Relaxed crystal structures

Al11O15N (P1), relaxed in r2SCANh:
{"group": "P1", "cell": {"a": 5.565, "b": 5.627, "c": 7.851, "alpha": 89.84, "beta": 88.85, "gamma": 89.77}, "sites": [["Al", "1a", 0, 0, 0], ["Al", "1a", 0.0009, 0.4876, 0.0003], ["Al", "1a", 0.0143, 0.2454, 0.6169], ["Al", "1a", 0.0309, 0.7396, 0.3557], ["Al", "1a", 0.2666, 0.2421, 0.2384], ["Al", "1a", 0.2719, 0.7497, 0.7373], ["Al", "1a", 0.5007, 0.745, 0.1191], ["Al", "1a", 0.5195, 0.2362, 0.857], ["Al", "1a", 0.534, 0.002, 0.4845], ["Al", "1a", 0.5325, 0.4884, 0.4744], ["Al", "1a", 0.7595, 0.7498, 0.7381], ["O", "1a", 0.0161, 0.9745, 0.7454], ["O", "1a", 0.017, 0.5157, 0.7461], ["O", "1a", 0.0349, 0.487, 0.228], ["O", "1a", 0.0365, 0.9951, 0.2283], ["O", "1a", 0.2418, 0.7405, 0.9782], ["O", "1a", 0.2482, 0.2436, 0.9928], ["O", "1a", 0.281, 0.2466, 0.482], ["O", "1a", 0.2829, 0.7343, 0.4969], ["O", "1a", 0.4967, 0.4889, 0.2452], ["O", "1a", 0.4972, 0.9958, 0.2508], ["O", "1a", 0.5159, 0.508, 0.7298], ["O", "1a", 0.7528, 0.2488, 0.4989], ["O", "1a", 0.7617, 0.7383, 0.4898], ["O", "1a", 0.7753, 0.7424, 0.9854], ["O", "1a", 0.7877, 0.2459, 0.972], ["N", "1a", 0.5147, 0.9737, 0.7272]]}

AlRe3O12 (Ia-3), relaxed in r2SCANh:
{"group": "Ia-3", "cell": {"a": 13.342}, "sites": [["Al", "8a", 0, 0, 0], ["Re", "24d", 0.0573, 0, 0.25], ["O", "48e", 0.9849, 0.0169, 0.1404], ["O", "48e", 0.1316, 0.1004, 0.2667]]}

AlRe3O12 (R3c), relaxed in r2SCANh:
{"group": "R3c", "cell": {"a": 8.358, "c": 26.885}, "sites": [["Al", "6a", 0, 0, 0], ["Re", "18b", 0.0129, 0.3035, 0.0909], ["O", "18b", 0.0749, 0.211, 0.0405], ["O", "18b", 0.1751, 0.4225, 0.4025], ["O", "18b", 0.1919, 0.3966, 0.2936], ["O", "18b", 0.2047, 0.4583, 0.1261]]}

AlRe3O12 (R3), relaxed in r2SCANh:
{"group": "R3", "cell": {"a": 8.394, "c": 13.559}, "sites": [["Al", "3a", 0, 0, 0], ["Re", "9b", 0.9611, 0.6971, 0.1844], ["O", "9b", 0.9062, 0.7876, 0.0809], ["O", "9b", 0.7671, 0.5433, 0.253], ["O", "9b", 0.0633, 0.5805, 0.1443], ["O", "9b", 0.1152, 0.8714, 0.2558]]}

LuO(NO3) (I-4), relaxed in r2SCANh:
{"group": "I-4", "cell": {"a": 9.33, "c": 9.845}, "sites": [["Lu", "8g", 0.1713, -0.0121, 0.1149], ["O", "8g", 0.0032, 0.1472, 0.1008], ["O", "8g", 0.3235, 0.1503, 0.2563], ["O", "8g", 0.156, 0.0339, 0.3602], ["O", "8g", 0.299, 0.1732, 0.4725], ["N", "8g", 0.2565, 0.1178, 0.3659]]}

AlRe3O12 (C2/c), relaxed in r2SCANh:
{"group": "I2/a", "cell": {"a": 13.218, "b": 13.153, "c": 13.359, "beta": 88.08}, "sites": [["Al", "4a", 0, 0, 0], ["Al", "4b", 0, 0.5, 0], ["Re", "8f", 0.0584, 0.0133, 0.2522], ["Re", "8f", 0.0336, 0.2591, 0.0623], ["Re", "4e", 0.25, 0.0319, 0], ["Re", "4e", 0.25, 0.5758, 0], ["O", "8f", 0.9911, -0.0004, 0.1416], ["O", "8f", 0.9852, 0.9801, 0.3607], ["O", "8f", 0.0963, 0.1348, 0.2632], ["O", "8f", 0.1633, 0.9408, 0.2426], ["O", "8f", 0.0398, 0.1391, 1.0028], ["O", "8f", 0.9976, 0.3576, 0.9811], ["O", "8f", 0.1471, 0.2895, 0.1065], ["O", "8f", 0.9483, 0.2539, 0.1589], ["O", "8f", 0.1375, 0.9594, 0.0037], ["O", "8f", 0.2505, 0.107, 0.1021], ["O", "8f", 0.1422, -0.0004, 0.4785], ["O", "8f", 0.2745, 0.8483, 0.4009]]}

AlRe3O12 (R3), relaxed in r2SCANh:
{"group": "R3", "cell": {"a": 10.254, "c": 9.209}, "sites": [["Al", "3a", 0, 0, 0], ["Re", "9b", 0.8749, 0.7003, 0.2658], ["O", "9b", 0.916, 0.8272, 0.1216], ["O", "9b", 0.7498, 0.5105, 0.2227], ["O", "9b", 0.7985, 0.7487, 0.4029], ["O", "9b", 0.0362, 0.7159, 0.3306]]}

AlRe3O12 (R3m), relaxed in r2SCANh:
{"group": "R3m", "cell": {"a": 10.447, "c": 8.638}, "sites": [["Al", "3a", 0, 0, 0], ["Re", "9b", 0.1519, 0.8481, 0.7239], ["O", "9b", 0.0846, 0.9154, 0.8702], ["O", "9b", 0.2452, 0.7548, 0.7825], ["O", "18c", 0.0098, 0.2772, 0.6092]]}

CsAlO2 (Fd-3m), relaxed in r2SCANh:
{"group": "Fd-3m", "origin": 2, "cell": {"a": 8.107}, "sites": [["Al", "8a", 0.125, 0.125, 0.125], ["Cs", "8b", 0.375, 0.375, 0.375], ["O", "16c", 0, 0, 0]]}
